Relaxed point defects in AgSmTe2 (P-421m)

Each is one defect in a periodic cell, named by the atoms that it adds and removes. Nearby atoms may have rearranged, and its site needn't be the most stable one. Unless it was free, the lattice is the bulk crystal's, which may come from another functional.

One Te vacancy (Ag16Sm16Te31), relaxed in r2SCAN+rVV10:
63
Lattice="7.1742 7.1742 -9.4257 7.1742 -7.1742 -9.4257 -14.3485 -14.3485 0" pbc="T T T"
Te 12.212 -1.414 -17.536
Te 4.947 -8.752 -17.444
Te -1.408 -12.17 -15.542
Te 5.686 -5.076 -15.506
Te 8.663 -2.099 -15.453
Sm 3.546 -7.216 -15.093
Sm 10.806 0.044 -15.07
Ag -3.576 -17.912 -14.14
Ag 7.143 -7.202 -14.137
Ag 3.559 -3.618 -14.137
Ag 7.198 0.011 -14.14
Ag 2.608 -10.085 -14.014
Ag 0.676 -8.153 -14.014
Sm 7.148 -3.613 -13.267
Sm -0.211 -10.972 -13.026
Te -2.064 -8.585 -12.854
Te -2.103 -15.747 -12.76
Te 5.01 -8.688 -12.837
Te 2.073 -5.751 -12.837
Te 5.03 -1.495 -12.769
Te 9.363 1.484 -12.76
Te -5.73 -16.492 -10.858
Te -5.718 -9.313 -10.761
Te 1.43 -9.331 -10.769
Te -1.462 -5.041 -10.818
Te 5.729 -5.032 -10.772
Te 1.448 -2.131 -10.761
Te 5.721 2.125 -10.818
Te -1.508 -12.269 -10.565
Sm -3.58 -7.175 -10.359
Sm 3.576 -7.186 -10.434
Sm 3.587 0.007 -10.359
Sm -3.637 -14.398 -10.29
Ag 7.129 -0.038 -9.476
Ag -7.135 -7.163 -9.429
Ag 0.01 -7.158 -9.436
Ag 3.599 -3.548 -9.429
Ag -3.679 -10.768 -9.336
Ag -0.007 -0.092 -9.336
Sm -7.171 -17.933 -8.584
Sm -7.24 -10.77 -8.486
Sm -0.009 -3.653 -8.486
Sm 0.04 -10.721 -8.433
Te -2.129 -8.622 -8.084
Te 2.174 -5.723 -8.11
Te 2.139 1.458 -8.084
Te -5.165 -12.988 -8.018
Te -5.037 -5.673 -8.043
Te 5.089 -1.45 -8.043
Te -8.684 -12.148 -6.055
Te -5.698 -9.287 -6.104
Te -1.386 -5.097 -6.055
Te 1.475 -2.111 -6.104
Sm -3.532 -7.18 -5.637
Sm 3.581 0.055 -5.637
Ag -10.747 -17.889 -4.703
Ag -7.127 -7.16 -4.703
Sm -7.183 -10.726 -3.827
Sm 0.036 -3.596 -3.827
Te -4.997 -5.651 -3.428
Te 2.092 1.442 -3.343
Ag -10.8 -10.807 -0.05
Ag -3.571 -3.577 -0.01
